Relaxed structures: P-3m1 HfTe2(0001) on P-3m1 CaZn2P2(0001)

1 cell of HfTe2(0001) on 1 of CaZn2P2(0001), with [2-1-10] along [11-20]; the film is strained by +1.0% and +1.0% in the plane and −0.8% along its normal. The learned potential PET-MAD placed the film on the substrate, for up to three pairs of terminations. DFT then relaxed up to 6 Å on each side of the interface, with the rest of the substrate held and the rest of the film rigid, and the same atoms of each slab alone.

The interface (4 Ca, 2 Hf, 8 P, 4 Te and 8 Zn atoms), relaxed in r2SCAN+rVV10:
26
Lattice="4.0037 0 0 -2.0019 3.4673 0 0 0 51.2" pbc="T T F"
Zn 2 1.157 6.627
P -0.003 2.312 6.983
Ca 4.003 0 8.895
P 2.002 1.155 10.666
Zn 0 2.312 11.362
Zn 2.002 1.156 13.17
P 0 2.312 13.875
Ca 0 0 15.661
P 2.002 1.156 17.448
Zn 0 2.312 18.152
Zn 2.002 1.156 19.96
P 0 2.312 20.665
Ca 0 0 22.451
P 2.002 1.156 24.238
Zn 0 2.312 24.942
Zn 2.002 1.156 26.75
P 0.004 2.309 27.433
Ca -1.997 3.465 29.253
P 2.005 1.155 31.047
Zn 0.009 2.308 31.586
Te 0.019 2.314 34.407
Hf 0.021 0.001 36.143
Te 2.03 1.153 37.862
Te 0.035 2.312 41.125
Hf -1.967 3.459 42.853
Te 2.038 1.154 44.59

The strained slab of P-3m1 HfTe2(0001) alone (2 Hf and 4 Te atoms), relaxed in r2SCAN+rVV10:
6
Lattice="4.0037 0 0 -2.0019 3.4673 0 0 0 24" pbc="T T F"
Te 0.024 2.315 6.883
Hf 0.025 0 8.618
Te 2.027 1.159 10.348
Te 0.036 2.317 13.653
Hf -1.966 3.464 15.381
Te 2.039 1.159 17.117
